Relaxed structures: Pa-3 CuS2(100) on R-3c Al2O3(0001)

3 cells of CuS2(100) on 5 of Al2O3(0001), with [011] along [10-10]; the film is strained by +1.0% and −2.8% in the plane and +1.6% along its normal. The learned potential PET-MAD placed the film on the substrate, for up to three pairs of terminations. DFT then relaxed up to 6 Å on each side of the interface, with the rest of the substrate held and the rest of the film rigid, and the same atoms of each slab alone.

The interface (80 Al, 24 Cu, 120 O and 48 S atoms), relaxed in r2SCAN+rVV10:
272
Lattice="0 8.2256 0 -11.8726 -4.1128 0 0 0 43.2" pbc="T T F"
Al -7.123 -1.37 7.587
Al -9.498 2.742 7.587
Al -4.748 2.742 7.587
Al 0.001 2.742 7.587
Al -2.374 6.855 7.587
O -11.069 -2.845 7.779
O -8.802 -1.332 7.779
O -4.053 -1.332 7.779
O -10.998 0.062 7.779
O -6.249 0.062 7.779
O -1.5 0.062 7.779
O -8.694 1.268 7.779
O -3.945 1.268 7.779
O -11.176 2.781 7.779
O -6.427 2.781 7.779
O -1.678 2.781 7.779
O -8.623 4.175 7.779
O -3.874 4.175 7.779
O -6.32 5.381 7.779
O -1.571 5.381 7.779
Al -9.498 -2.743 8.662
Al -7.123 1.37 8.662
Al -2.374 1.37 8.662
Al -4.749 5.483 8.662
Al 0 5.483 8.662
Al -9.498 0 8.925
Al -4.749 0 8.925
Al 0 0 8.925
Al -7.123 4.112 8.925
Al -2.374 4.112 8.925
O -8.02 -2.742 9.927
O -10.239 -1.463 9.925
O -5.489 -1.463 9.925
O -7.861 0.089 9.926
O -3.112 0.089 9.926
O -10.395 1.371 9.927
O -5.646 1.371 9.927
O -0.896 1.371 9.927
O -7.864 2.649 9.925
O -3.115 2.649 9.925
O -10.235 4.202 9.926
O -5.486 4.202 9.926
O -0.737 4.202 9.926
O -3.271 5.484 9.927
O -0.74 6.762 9.925
Al -7.123 -1.372 10.801
Al -9.498 2.741 10.801
Al -4.749 2.741 10.801
Al 0 2.741 10.801
Al -2.374 6.854 10.801
Al -9.498 -2.742 11.258
Al -7.124 1.371 11.258
Al -2.375 1.371 11.258
Al -4.749 5.484 11.258
Al 0 5.484 11.258
O -11.145 -2.631 12.103
O -8.578 -1.371 12.103
O -11.145 -0.111 12.103
O -6.396 -0.111 12.103
O -1.647 -0.111 12.103
O -8.771 1.482 12.103
O -4.022 1.482 12.103
O -10.953 2.742 12.103
O -6.203 2.742 12.103
O -1.454 2.742 12.103
O -8.771 4.001 12.103
O -4.022 4.001 12.103
O -6.396 5.595 12.103
O -1.647 5.595 12.103
O -3.829 6.855 12.103
Al -9.498 0 12.941
Al -4.749 0 12.941
Al 0 0 12.941
Al -7.124 4.113 12.941
Al -2.374 4.113 12.941
Al -7.124 -1.371 13.424
Al -9.498 2.742 13.424
Al -4.749 2.742 13.424
Al 0 2.742 13.424
Al -2.374 6.855 13.424
O -10.225 -1.259 14.262
O -5.476 -1.259 14.262
O -8.044 0 14.262
O -3.295 0 14.262
O -10.225 1.26 14.262
O -5.476 1.26 14.262
O -0.727 1.259 14.262
O -7.851 2.853 14.262
O -3.102 2.853 14.262
O -10.418 4.113 14.262
O -5.669 4.113 14.262
O -0.92 4.113 14.262
O -7.851 5.372 14.262
O -3.102 5.372 14.262
O -0.727 6.966 14.262
Al -9.498 -2.742 15.1
Al -7.124 1.371 15.1
Al -2.374 1.371 15.1
Al -4.749 5.484 15.1
Al 0 5.484 15.1
Al -9.498 0 15.583
Al -4.749 0 15.583
Al 0 0 15.583
Al -7.124 4.113 15.583
Al -2.374 4.113 15.583
O -10.953 -2.742 16.421
O -8.771 -1.482 16.421
O -11.145 0.111 16.421
O -6.396 0.111 16.421
O -1.647 0.111 16.421
O -8.578 1.371 16.421
O -3.829 1.371 16.421
O -11.145 2.631 16.421
O -6.396 2.63 16.421
O -1.647 2.631 16.421
O -8.771 4.224 16.421
O -4.022 4.224 16.421
O -6.203 5.484 16.421
O -1.454 5.484 16.421
O -4.022 6.743 16.421
Al -7.124 -1.371 17.259
Al -9.498 2.742 17.259
Al -4.749 2.742 17.259
Al 0 2.742 17.259
Al -2.374 6.855 17.259
Al -9.498 -2.742 17.741
Al -7.124 1.371 17.741
Al -2.374 1.371 17.741
Al -4.749 5.484 17.741
Al 0 5.484 17.741
O -7.851 -2.631 18.579
O -10.418 -1.371 18.579
O -5.669 -1.371 18.579
O -7.851 -0.111 18.579
O -3.102 -0.111 18.579
O -10.225 1.482 18.579
O -5.476 1.482 18.579
O -0.727 1.482 18.579
O -8.044 2.742 18.579
O -3.295 2.742 18.579
O -10.225 4.001 18.579
O -5.476 4.001 18.579
O -0.727 4.001 18.579
O -3.102 5.595 18.579
O -0.92 6.855 18.579
Al -9.499 -0.003 19.411
Al -4.748 -0.001 19.417
Al -11.869 4.112 19.42
Al -7.124 4.117 19.42
Al -2.374 4.114 19.426
Al -7.121 -1.369 19.889
Al -9.497 2.739 19.892
Al -4.751 2.743 19.894
Al -0.003 2.738 19.896
Al -2.369 6.86 19.894
O -11.133 -2.846 20.747
O -8.76 -1.281 20.744
O -4.006 -1.271 20.749
O -10.975 0.005 20.738
O -6.22 0.011 20.748
O -11.136 2.834 20.749
O -6.388 5.387 20.746
O -1.475 0.013 20.763
O -8.749 1.27 20.755
O -4.003 1.281 20.761
O -6.391 2.833 20.77
O -1.644 2.84 20.774
O -8.599 4.115 20.755
O -3.85 4.123 20.763
O -1.636 5.386 20.762
Al -9.501 -2.748 21.743
Al -11.869 1.365 21.737
Al -4.749 5.496 21.739
Al -7.128 1.367 21.765
Al -2.371 1.379 21.764
Al -11.867 -4.098 22.012
Al -9.483 -0.013 21.991
Al -4.735 0.017 22.006
Al -7.145 4.113 22.015
Al -2.379 4.127 22.036
O -10.212 -1.416 22.844
O -5.441 -1.394 22.854
O -7.922 0.078 22.918
O -3.174 0.108 22.927
O -10.364 1.286 22.871
O -5.628 1.303 22.911
O -0.864 1.328 22.93
O -7.843 2.704 22.93
O -3.127 2.72 22.911
O -10.304 4.212 22.916
O -5.574 4.247 22.895
O -0.812 4.212 22.939
O -8.001 5.428 22.909
O -3.245 5.44 22.936
O -0.685 6.816 22.878
Al -7.1 -1.386 23.221
Al -9.525 2.73 23.232
Al -4.814 2.762 23.203
Al -2.357 6.867 23.236
Al -11.858 -1.357 23.278
S -6.334 -2.026 25.599
S -9.248 -1.109 25.552
S -2.336 2.033 25.615
S -10.188 2.129 25.567
S -1.553 7.03 25.553
S -5.28 2.959 25.728
S -11.266 -1.151 25.762
Cu -0.36 5.08 26.069
Cu -0.446 0.831 26.242
Cu -8.329 0.903 26.299
Cu -4.337 5.011 26.332
Cu -8.27 5.084 26.284
Cu -4.261 0.924 26.385
S -7.13 2.981 26.579
S -6.31 -0.277 26.677
S -2.296 3.776 26.654
S -10.247 3.868 26.692
S -3.205 7.052 26.782
S -1.19 0.972 28.52
S -0.341 5.887 28.471
S -8.321 -2.303 28.557
S -9.148 0.937 28.57
S -4.334 1.801 28.604
S -5.188 5.059 28.587
Cu -6.305 -1.093 29.1
Cu -10.266 3.026 29.079
Cu -6.336 3.004 29.102
Cu -2.33 3.025 29.102
Cu -2.321 7.111 29.087
Cu -10.215 -1.086 29.253
S -0.34 4.212 29.623
S -11.402 -3.139 29.669
S -4.315 0.127 29.744
S -7.462 0.96 29.69
S -8.297 4.246 29.707
S -3.504 5.063 29.704
S -6.285 -1.933 31.434
S -9.418 -1.098 31.436
S -10.243 2.179 31.434
S -2.328 2.179 31.434
S -5.461 3.015 31.436
S -1.503 7.128 31.436
Cu -8.287 0.95 32.047
Cu -0.372 0.95 32.047
Cu -4.329 5.063 32.047
Cu -4.3 0.981 32.06
Cu -8.258 5.094 32.06
Cu -0.342 5.094 32.06
S -11.094 -1.092 32.565
S -3.179 -1.092 32.565
S -6.294 -0.242 32.566
S -7.137 3.021 32.565
S -10.252 3.871 32.566
S -2.337 3.871 32.566
S -8.216 -2.355 34.502
S -9.057 0.916 34.462
S -1.142 0.916 34.462
S -4.258 1.758 34.502
S -5.099 5.028 34.462
S -0.301 5.871 34.502
Cu -10.281 -1.217 34.764
Cu -6.183 -1.061 34.769
Cu -6.323 2.896 34.764
Cu -10.141 3.052 34.769
Cu -2.226 3.052 34.769
Cu -2.365 7.009 34.764
S -11.308 -3.228 35.551
S -4.226 0.013 35.577
S -7.351 0.885 35.551
S -8.183 4.126 35.577
S -0.268 4.126 35.577
S -3.393 4.998 35.551

The strained slab of Pa-3 CuS2(100) alone (24 Cu and 48 S atoms), relaxed in r2SCAN+rVV10:
72
Lattice="0 8.2256 0 -11.8726 -4.1128 0 0 0 23.04" pbc="T T F"
S -6.191 -2.069 6.524
S -10.148 2.044 6.524
S -2.233 2.044 6.524
S -9.286 -1.158 6.57
S -5.328 2.955 6.57
S -1.371 7.067 6.57
Cu -8.266 0.869 7.294
Cu -0.351 0.869 7.294
Cu -4.194 0.975 7.298
Cu -4.309 4.981 7.294
Cu -8.152 5.088 7.298
Cu -0.236 5.088 7.298
S -6.205 -0.304 7.581
S -10.162 3.809 7.581
S -2.247 3.809 7.581
S -10.991 -1.152 7.658
S -7.034 2.961 7.658
S -3.076 7.074 7.658
S -8.233 -2.31 9.523
S -9.079 0.958 9.534
S -1.163 0.958 9.534
S -4.275 1.803 9.523
S -5.121 5.071 9.534
S -0.318 5.916 9.523
Cu -6.245 -1.09 10.049
Cu -10.202 3.023 10.049
Cu -2.287 3.023 10.049
Cu -10.216 -1.109 10.064
Cu -6.258 3.004 10.064
Cu -2.301 7.117 10.064
S -11.364 -3.16 10.661
S -4.278 0.123 10.662
S -7.406 0.953 10.661
S -8.235 4.236 10.662
S -0.32 4.236 10.662
S -3.449 5.066 10.661
S -6.25 -1.939 12.383
S -9.383 -1.104 12.385
S -10.207 2.174 12.383
S -2.292 2.174 12.383
S -5.425 3.009 12.385
S -1.468 7.122 12.385
Cu -8.251 0.945 12.996
Cu -0.336 0.945 12.996
Cu -4.264 0.975 13.009
Cu -8.222 5.088 13.009
Cu -4.293 5.057 12.996
Cu -0.307 5.088 13.009
S -11.058 -1.097 13.514
S -6.258 -0.247 13.515
S -7.101 3.016 13.514
S -10.216 3.865 13.515
S -2.301 3.865 13.515
S -3.143 7.128 13.514
S -9.021 0.91 15.411
S -1.106 0.91 15.411
S -5.064 5.023 15.411
S -8.18 -2.36 15.451
S -4.223 1.752 15.451
S -0.265 5.865 15.451
Cu -10.245 -1.223 15.713
Cu -6.147 -1.067 15.718
Cu -6.287 2.89 15.713
Cu -10.105 3.046 15.718
Cu -2.19 3.046 15.718
Cu -2.33 7.003 15.713
S -11.272 -3.233 16.5
S -4.19 0.007 16.526
S -7.315 0.879 16.5
S -8.148 4.12 16.526
S -0.232 4.12 16.526
S -3.357 4.992 16.5
